Relaxed crystal structures

CrCoPt2 (P4/mmm), relaxed in PBE:
{"group": "P4/mmm", "cell": {"a": 2.715, "c": 7.506}, "sites": [["Cr", "1a", 0, 0, 0], ["Co", "1b", 0, 0, 0.5], ["Pt", "2h", 0.5, 0.5, 0.2523]]}

Cr3CoSb4 (P63/mmc), relaxed in PBE:
{"group": "P6_3/mmc", "cell": {"a": 8.196, "c": 5.357}, "sites": [["Co", "2a", 0, 0, 0], ["Cr", "6g", 0.5, 0, 0], ["Sb", "6h", 0.158, 0.316, 0.25], ["Sb", "2d", "1/3", "2/3", 0.75]]}

Cr3CoPt4 (P4/mmm), relaxed in PBE:
{"group": "P4/mmm", "cell": {"a": 2.716, "c": 15.222}, "sites": [["Co", "1a", 0, 0, 0], ["Cr", "2g", 0, 0, 0.2473], ["Cr", "1b", 0, 0, 0.5], ["Pt", "2h", 0.5, 0.5, 0.122], ["Pt", "2h", 0.5, 0.5, 0.3729]]}

Cr5Pt4Ge (P4/m), relaxed in PBE:
{"group": "P4/m", "cell": {"a": 6.022, "c": 3.949}, "sites": [["Ge", "1a", 0, 0, 0], ["Pt", "4j", 0.1975, 0.394, 0], ["Cr", "4k", 0.3037, 0.1017, 0.5], ["Cr", "1d", 0.5, 0.5, 0.5]]}

Cr4Pt3Ge (P4/mmm), relaxed in PBE:
{"group": "P4/mmm", "cell": {"a": 5.42, "c": 3.904}, "sites": [["Ge", "1a", 0, 0, 0], ["Pt", "1c", 0.5, 0.5, 0], ["Pt", "2f", 0, 0.5, 0], ["Cr", "4k", 0.2495, 0.2495, 0.5]]}

Cr2PtGe (P4/mmm), relaxed in PBE:
{"group": "P4/mmm", "cell": {"a": 3.757, "c": 4.077}, "sites": [["Ge", "1a", 0, 0, 0], ["Pt", "1c", 0.5, 0.5, 0], ["Cr", "2e", 0, 0.5, 0.5]]}

Cr4Rh3Ge (P4/mmm), relaxed in PBE:
{"group": "P4/mmm", "cell": {"a": 5.275, "c": 3.873}, "sites": [["Ge", "1a", 0, 0, 0], ["Rh", "1c", 0.5, 0.5, 0], ["Rh", "2f", 0, 0.5, 0], ["Cr", "4k", 0.2544, 0.2544, 0.5]]}

Cr4Pt3Ge (I4/mmm), relaxed in PBE:
{"group": "I4/mmm", "cell": {"a": 5.413, "c": 7.833}, "sites": [["Ge", "2a", 0, 0, 0], ["Pt", "2b", 0, 0, 0.5], ["Pt", "4c", 0, 0.5, 0], ["Cr", "8f", 0.25, 0.25, 0.25]]}
